Relaxed point defects in PbO (P4/nmm)

Each is one defect in a periodic cell, named by the atoms that it adds and removes. Nearby atoms may have rearranged, and its site needn't be the most stable one. Unless it was free, the lattice is the bulk crystal's, which may come from another functional.

Pb in place of one O atom (O23Pb25, charge -1, atomic moments summing to 0.6 μB), loosely relaxed in r2SCAN+rVV10:
48
Lattice="7.9569 -3.9785 5.0133 3.9785 7.9569 -5.0133 -3.9785 7.9569 5.0133" pbc="T T T"
Pb 5.909 7.996 -1.263
Pb 1.816 7.981 -1.232
Pb 2.007 12.081 -1.216
Pb 2.059 3.861 -1.103
Pb 5.853 4.155 -1.037
O 1.893 5.934 -0.064
O 3.782 8.01 -0.129
O 1.844 10.046 -0.127
O 3.975 11.825 -0.08
O -0.006 12.176 0.014
O 0.078 3.725 0.069
O 9.731 5.808 0.068
O 5.873 6.24 0.137
O 5.946 9.879 0.06
O 2.325 1.867 0.154
O 3.97 4.101 0.176
O -0.018 7.994 0.188
O 7.535 4.103 0.653
Pb 0.009 1.759 1.133
Pb 3.853 9.923 1.122
Pb -0.012 5.859 1.158
Pb 3.857 6.13 1.226
Pb 0.006 10.096 1.181
Pb 0.027 14.071 1.2
Pb 7.87 6.218 1.324
Pb 7.74 1.897 1.413
Pb 4.173 2.054 1.402
Pb 6.079 -0.243 3.74
Pb 1.981 3.837 3.736
Pb 6.112 4.02 3.773
Pb -1.119 8.009 3.815
Pb 2.056 7.958 3.842
Pb 5.925 8.169 3.898
Pb 5.067 11.823 3.925
O 4.032 -0.015 4.696
O 6.183 1.87 4.773
O 4.102 3.864 4.838
O 2.029 5.771 4.88
O 6.051 6.095 4.93
O 1.969 10.02 4.91
O 3.915 7.963 5.038
O -1.71 6.089 5.08
O 5.687 10.032 5.311
O 0.461 7.916 5.551
Pb 4.14 1.894 6.008
Pb 4.015 5.873 6.083
Pb 0.177 5.812 6.286
Pb 3.966 3.864 8.65

Pb in place of one O atom (O23Pb25, charge -3, atomic moments summing to 0.4 μB), loosely relaxed in r2SCAN+rVV10:
48
Lattice="7.9569 -3.9785 5.0133 3.9785 7.9569 -5.0133 -3.9785 7.9569 5.0133" pbc="T T T"
Pb 1.828 7.881 -1.465
Pb 5.952 8.034 -1.349
Pb 2.027 12.137 -1.339
Pb 2.104 3.798 -1.174
Pb 5.906 4.108 -1.22
O 1.803 9.992 -0.495
O 3.814 7.971 -0.371
O 1.989 5.934 -0.181
O 5.848 6.142 -0.11
O 0.052 7.94 0.042
O 3.906 11.838 -0.013
O 2.388 1.875 0.134
O 0.271 3.872 0.122
O 4.033 4.061 0.078
O 5.885 9.891 0.128
O 7.795 4.128 0.308
O 9.866 6.696 1.038
Pb 3.704 9.826 0.989
Pb 0.104 10.058 1.039
Pb 3.902 6.119 1.057
Pb 0.12 5.916 1.167
Pb 0.021 14.015 1.158
Pb 7.756 1.918 1.343
Pb 0.061 2.025 1.424
Pb 4.211 2.066 1.355
Pb 7.729 6.129 1.368
Pb 5.119 11.378 3.548
Pb 1.952 3.846 3.84
Pb 6.043 3.922 3.832
Pb -1.293 7.994 3.795
Pb 1.996 7.884 3.871
Pb 5.881 8.036 3.864
Pb 6.073 -0.276 4.069
O 3.887 0.001 4.846
O 7.98 8.146 4.893
O 2.017 10.008 4.858
O 6.143 1.863 4.961
O 4.081 3.83 4.98
O 1.985 5.751 5.039
O 6.049 5.998 4.992
O -1.72 6.15 5.088
O 3.862 7.906 5.055
O 5.707 9.852 5.28
O 0.423 7.927 5.507
Pb 4.04 1.882 6.178
Pb 4.003 5.861 6.203
Pb 0.093 5.848 6.363
Pb 3.778 4.251 9.106
